Relaxed structures: CuPd(110) on Sr-ended SrHfO3(101) (orthorhombic perovskite structure)

The metal film is strained to fit the substrate, and the learned potential PET-MAD placed it. DFT then relaxed the substrate's upper half and the film's two nearest planes, with the rest of the film rigid.

The substrate's slab alone (24 Hf, 72 O and 24 Sr atoms), relaxed in r2SCAN+rVV10:
120
Lattice="-8.1563 0 0 0 -16.2785 0 0 0 30.2024" pbc="T T F"
O -6.122 -14.24 5.5
O -6.122 -6.101 5.5
O -1.865 -10.171 5.634
O -1.865 -2.032 5.634
O -4.033 -12.15 5.71
O -4.033 -8.191 5.711
O -4.033 -4.011 5.71
O -4.033 -0.052 5.711
Hf -6.05 -16.215 5.914
Hf -6.05 -12.266 5.914
Hf -2.015 -12.176 5.939
Hf -2.015 -8.168 5.939
Hf -6.05 -8.076 5.914
Hf -6.05 -4.127 5.914
Hf -2.015 -4.036 5.939
Hf -2.015 -0.028 5.939
O -8.111 -16.231 6.132
O -2.011 -14.241 6.118
O -8.111 -12.25 6.132
O -6.13 -10.171 6.062
O -8.111 -8.092 6.132
O -2.011 -6.102 6.118
O -8.111 -4.111 6.132
O -6.13 -2.032 6.062
Sr -4.105 -10.172 7.646
Sr -4.105 -2.033 7.646
Sr -8.143 -10.172 7.68
Sr -8.143 -2.033 7.68
O -5.844 -15.959 7.849
Sr -8.049 -14.241 7.774
O -5.843 -12.522 7.849
O -5.844 -7.82 7.849
Sr -8.049 -6.101 7.774
O -5.843 -4.383 7.849
Sr -3.907 -14.242 7.86
O -2.255 -11.919 7.866
O -2.254 -8.427 7.866
Sr -3.907 -6.103 7.86
O -2.255 -3.78 7.866
O -2.254 -0.288 7.866
O -1.764 -14.243 9.518
O -1.764 -6.104 9.518
O -5.722 -10.173 9.631
O -5.722 -2.034 9.631
O -8.105 -11.894 9.659
O -8.106 -8.455 9.66
O -8.105 -3.754 9.659
O -8.106 -0.316 9.66
Hf -6.075 -16.273 9.916
Hf -1.977 -16.271 9.923
Hf -6.074 -12.213 9.915
Hf -1.978 -12.216 9.923
Hf -6.075 -8.134 9.916
Hf -1.977 -8.132 9.923
Hf -6.074 -4.074 9.915
Hf -1.978 -4.076 9.923
O -6.416 -14.244 10.115
O -6.416 -6.104 10.115
O -4.029 -15.977 10.154
O -4.029 -12.51 10.154
O -2.215 -10.174 10.237
O -4.029 -7.838 10.154
O -4.029 -4.371 10.154
O -2.215 -2.035 10.237
Sr -4.144 -10.174 11.825
Sr -0.018 -10.174 11.783
Sr -4.144 -2.034 11.825
Sr -0.018 -2.034 11.783
O -1.747 -15.963 11.933
O -1.747 -12.524 11.933
O -6.29 -11.907 11.94
O -6.291 -8.44 11.94
O -1.747 -7.823 11.933
O -1.747 -4.384 11.933
O -6.29 -3.768 11.94
O -6.291 -0.301 11.94
Sr -3.909 -14.243 11.977
Sr -3.909 -6.104 11.977
Sr -8.016 -14.243 12.051
Sr -8.016 -6.104 12.051
O -5.757 -14.243 13.694
O -1.584 -10.174 13.735
O -5.757 -6.104 13.694
O -1.584 -2.034 13.735
O -4.02 -11.832 13.787
O -4.02 -8.515 13.787
O -4.02 -3.692 13.787
O -4.02 -0.376 13.787
Hf -1.986 -16.265 14.013
Hf -6.056 -12.187 14.027
Hf -1.986 -12.221 14.013
Hf -6.056 -8.16 14.027
Hf -1.986 -8.126 14.013
Hf -1.986 -4.082 14.013
Hf -6.056 -4.048 14.027
Hf -6.056 -0.021 14.027
O -8.094 -15.906 14.178
O -2.408 -14.243 14.175
O -8.094 -12.58 14.178
O -8.094 -7.766 14.178
O -2.408 -6.104 14.175
O -8.094 -4.441 14.178
O -6.368 -10.174 14.372
O -6.368 -2.034 14.372
Sr -4.003 -10.173 15.809
Sr -0.236 -10.174 15.838
Sr -4.003 -2.034 15.809
Sr -0.236 -2.034 15.838
Sr -4.096 -14.243 15.936
Sr -4.096 -6.103 15.936
O -5.875 -15.931 16.026
Sr -7.787 -14.243 15.951
O -5.875 -12.555 16.026
O -2.112 -11.877 16.007
O -2.112 -8.47 16.007
O -5.875 -7.792 16.026
Sr -7.787 -6.104 15.951
O -5.875 -4.416 16.026
O -2.112 -3.737 16.007
O -2.112 -0.331 16.007

The strained film alone (40 Cu and 40 Pd atoms), relaxed in r2SCAN+rVV10:
80
Lattice="-8.1563 0 0 0 -16.2785 0 0 0 30.2024" pbc="T T F"
Pd -6.476 -15.223 18.501
Pd -2.397 -15.223 18.501
Pd -6.476 -11.967 18.501
Pd -2.397 -11.967 18.501
Pd -6.476 -8.712 18.501
Pd -2.397 -8.712 18.501
Pd -6.476 -5.456 18.501
Pd -2.397 -5.456 18.501
Pd -6.476 -2.2 18.501
Pd -2.397 -2.2 18.501
Cu -4.436 -13.595 18.554
Cu -0.358 -13.595 18.554
Cu -4.436 -10.339 18.554
Cu -0.358 -10.339 18.554
Cu -4.436 -7.084 18.554
Cu -0.358 -7.084 18.554
Cu -4.436 -3.828 18.554
Cu -0.358 -3.828 18.554
Cu -4.436 -0.572 18.554
Cu -0.358 -0.572 18.554
Pd -4.435 -15.223 20.499
Pd -0.357 -15.223 20.499
Cu -6.475 -13.595 20.478
Cu -2.396 -13.595 20.478
Pd -4.435 -11.967 20.499
Pd -0.357 -11.967 20.499
Cu -6.475 -10.339 20.478
Cu -2.396 -10.339 20.478
Pd -4.435 -8.711 20.499
Pd -0.357 -8.711 20.499
Cu -6.475 -7.083 20.478
Cu -2.396 -7.083 20.478
Pd -4.435 -5.455 20.499
Pd -0.357 -5.455 20.499
Cu -6.475 -3.828 20.478
Cu -2.396 -3.828 20.478
Pd -4.435 -2.2 20.499
Pd -0.357 -2.2 20.499
Cu -6.475 -0.572 20.478
Cu -2.396 -0.572 20.478
Pd -6.473 -15.222 22.482
Pd -2.395 -15.222 22.482
Cu -4.434 -13.594 22.482
Cu -0.356 -13.594 22.482
Pd -6.473 -11.966 22.482
Pd -2.395 -11.966 22.482
Cu -4.434 -10.338 22.482
Cu -0.356 -10.338 22.482
Pd -6.473 -8.71 22.482
Pd -2.395 -8.71 22.482
Cu -4.434 -7.082 22.482
Cu -0.356 -7.082 22.482
Pd -6.473 -5.454 22.482
Pd -2.395 -5.454 22.482
Cu -4.434 -3.827 22.482
Cu -0.356 -3.827 22.482
Pd -6.473 -2.199 22.482
Pd -2.395 -2.199 22.482
Cu -4.434 -0.571 22.482
Cu -0.356 -0.571 22.482
Pd -4.434 -15.222 24.579
Pd -0.356 -15.222 24.579
Cu -6.473 -13.594 24.579
Cu -2.395 -13.594 24.579
Pd -4.434 -11.966 24.579
Pd -0.356 -11.966 24.579
Cu -6.473 -10.338 24.579
Cu -2.395 -10.338 24.579
Pd -4.434 -8.71 24.579
Pd -0.356 -8.71 24.579
Cu -6.473 -7.082 24.579
Cu -2.395 -7.082 24.579
Pd -4.434 -5.454 24.579
Pd -0.356 -5.454 24.579
Cu -6.473 -3.827 24.579
Cu -2.395 -3.827 24.579
Pd -4.434 -2.199 24.579
Pd -0.356 -2.199 24.579
Cu -6.473 -0.571 24.579
Cu -2.395 -0.571 24.579
